Relaxed crystal structures

Sr3Pb3Fe2O12 (R3), relaxed in r2SCAN+U:
{"group": "R3", "cell": {"a": 5.751, "c": 28.356}, "sites": [["Fe", "3a", 0, 0, 0], ["Fe", "3a", 0, 0, 0.51], ["Pb", "3a", 0, 0, 0.2582], ["Pb", "3a", 0, 0, 0.7512], ["Pb", "3a", 0, 0, 0.4], ["Sr", "3a", 0, 0, 0.1391], ["Sr", "3a", 0, 0, 0.6269], ["Sr", "3a", 0, 0, 0.8852], ["O", "9b", 0.3249, 0.2996, 0.042], ["O", "9b", 0.6982, 0.767, 0.9602], ["O", "9b", 0.3281, 0.23, 0.5429], ["O", "9b", 0.6922, 0.7725, 0.458]]}

Sr3Ca2Fe3O12 (R3), relaxed in r2SCAN+U:
{"group": "R3", "cell": {"a": 5.508, "c": 27.713}, "sites": [["Fe", "3a", 0, 0, 0], ["Ca", "3a", 0, 0, 0.4998], ["Fe", "3a", 0, 0, 0.2534], ["Fe", "3a", 0, 0, 0.7493], ["Sr", "3a", 0, 0, 0.3746], ["Ca", "3a", 0, 0, 0.1105], ["Sr", "3a", 0, 0, 0.6281], ["Sr", "3a", 0, 0, 0.8777], ["O", "9b", 0.3389, 0.205, 0.042], ["O", "9b", 0.6588, 0.8088, 0.9608], ["O", "9b", 0.3557, 0.2008, 0.551], ["O", "9b", 0.6374, 0.7514, 0.4526]]}

Sr2BiFeO6 (R32), relaxed in r2SCAN+U:
{"group": "R32", "cell": {"a": 5.751, "c": 28.025}, "sites": [["Sr", "3a", 0, 0, 0], ["Sr", "3b", 0, 0, 0.5], ["Sr", "6c", 0, 0, 0.2412], ["Bi", "6c", 0, 0, 0.3782], ["Fe", "6c", 0, 0, 0.1294], ["O", "9d", 0.5675, 0, 0], ["O", "9e", 0.5502, 0, 0.5], ["O", "18f", 0.0078, 0.4421, 0.7509]]}

Sr3Ca2Fe3O12 (P1), relaxed in r2SCAN+U:
{"group": "P1", "cell": {"a": 5.514, "b": 5.464, "c": 8.074, "alpha": 90.2, "beta": 90.16, "gamma": 90.43}, "sites": [["Ca", "1a", 0.5, 0, 0], ["Fe", "1a", -0.018, 0.5149, 0.0162], ["Fe", "1a", 0.4849, 0.0024, 0.4949], ["Fe", "1a", -0.0166, 0.5072, 0.4979], ["Ca", "1a", 0.9992, 0.0172, 0.2827], ["Sr", "1a", -0.0159, 1.0067, 0.7307], ["Sr", "1a", 0.4846, 0.4983, 0.7276], ["Sr", "1a", 0.4854, 0.5002, 0.2647], ["O", "1a", 0.7034, 0.3554, -0.003], ["O", "1a", 0.2842, 0.6438, 0.9937], ["O", "1a", 0.1635, 0.2395, 0.9836], ["O", "1a", 0.8603, 0.8183, 0.0312], ["O", "1a", 0.738, 0.2491, 0.4904], ["O", "1a", 0.2292, 0.7576, 0.4943], ["O", "1a", 0.2334, 0.2556, 0.5142], ["O", "1a", 0.7383, 0.7583, 0.4687], ["O", "1a", 0.4485, 1.0177, 0.2719], ["O", "1a", 0.5048, -0.0138, 0.7209], ["O", "1a", 0.0037, 0.4708, 0.2608], ["O", "1a", 0.961, 0.5282, 0.7235]]}

Ba3Sr2Fe3O12 (R3m), relaxed in r2SCAN+U:
{"group": "R3m", "cell": {"a": 5.68, "c": 28.829}, "sites": [["Ba", "3a", 0, 0, 0], ["Ba", "3a", 0, 0, 0.2348], ["Ba", "3a", 0, 0, 0.49], ["Sr", "3a", 0, 0, 0.6181], ["Sr", "3a", 0, 0, 0.7464], ["Fe", "3a", 0, 0, 0.1172], ["Fe", "3a", 0, 0, 0.3725], ["Fe", "3a", 0, 0, 0.8632], ["O", "9b", 0.152, 0.848, 0.3378], ["O", "9b", 0.1619, 0.8381, 0.8228], ["O", "9b", 0.1694, 0.8306, 0.078], ["O", "9b", 0.1832, 0.8168, 0.5656]]}

Ba3Sr2Fe3O12 (P4/mmm), relaxed in r2SCAN+U:
{"group": "P4/mmm", "cell": {"a": 3.91, "c": 17.644}, "sites": [["Fe", "1a", 0, 0, 0], ["Fe", "2g", 0, 0, 0.2292], ["Ba", "2h", 0.5, 0.5, 0.1132], ["Sr", "2h", 0.5, 0.5, 0.3231], ["Ba", "1b", 0, 0, 0.5], ["O", "2f", 0, 0.5, 0], ["O", "2g", 0, 0, 0.1193], ["O", "4i", 0, 0.5, 0.2299], ["O", "2g", 0, 0, 0.3376], ["O", "2h", 0.5, 0.5, 0.4587]]}

Li2Sr3Fe4O11 (Cmmm), relaxed in r2SCAN+U:
{"group": "Cmmm", "cell": {"a": 3.862, "b": 29.827, "c": 3.839}, "sites": [["Sr", "2c", 0.5, 0, 0.5], ["Sr", "4j", 0, 0.626, 0.5], ["Li", "4j", 0, 0.7257, 0.5], ["Fe", "4i", 0, 0.0653, 0], ["Fe", "4i", 0, 0.1963, 0], ["O", "2a", 0, 0, 0], ["O", "4j", 0, 0.066, 0.5], ["O", "4i", 0, 0.5659, 0], ["O", "4i", 0, 0.1327, 0], ["O", "4j", 0, 0.2081, 0.5], ["O", "4i", 0, 0.705, 0]]}

Ba3Sr2Fe3O12 (P1), relaxed in r2SCAN+U:
{"group": "P1", "cell": {"a": 5.718, "b": 5.726, "c": 10.529, "alpha": 74.43, "beta": 74.39, "gamma": 60.21}, "sites": [["Ba", "1a", 0, 0, 0], ["Ba", "1a", 0.1432, 0.1468, 0.5621], ["Ba", "1a", 0.4045, 0.4056, 0.7835], ["Sr", "1a", 0.2742, 0.2759, 0.1718], ["Sr", "1a", 0.5403, 0.5438, 0.37], ["Fe", "1a", 0.6911, 0.6907, 0.9229], ["Fe", "1a", 0.7749, 0.7783, 0.6683], ["Fe", "1a", 0.8581, 0.8654, 0.4127], ["O", "1a", 0.0788, 0.5914, 0.3235], ["O", "1a", 0.1094, 0.6893, 0.5446], ["O", "1a", 0.4425, 0.876, 0.7896], ["O", "1a", 0.5059, 0.9705, 0.0104], ["O", "1a", 0.5171, 0.5007, 0.0136], ["O", "1a", 0.5773, 0.9961, 0.3287], ["O", "1a", 0.651, 0.1125, 0.5468], ["O", "1a", 0.6833, 0.6542, 0.5526], ["O", "1a", 0.8766, 0.8918, 0.7823], ["O", "1a", 0.8901, 0.4448, 0.7885], ["O", "1a", 0.9729, 0.5198, 0.0088], ["O", "1a", 0.9887, 0.0936, 0.3206]]}

Sr2BiFeO6 (R3), relaxed in r2SCAN+U:
{"group": "R3", "cell": {"a": 5.743, "c": 29.008}, "sites": [["Fe", "3a", 0, 0, 0], ["Fe", "3a", 0, 0, 0.7469], ["Sr", "3a", 0, 0, 0.5021], ["Bi", "3a", 0, 0, 0.2574], ["Sr", "3a", 0, 0, 0.3767], ["Sr", "3a", 0, 0, 0.1102], ["Sr", "3a", 0, 0, 0.6383], ["Bi", "3a", 0, 0, 0.8545], ["O", "9b", 0.348, 0.2232, 0.0443], ["O", "9b", 0.6582, 0.7629, 0.9698], ["O", "9b", 0.3594, 0.3075, 0.5493], ["O", "9b", 0.6271, 0.7573, 0.4526]]}
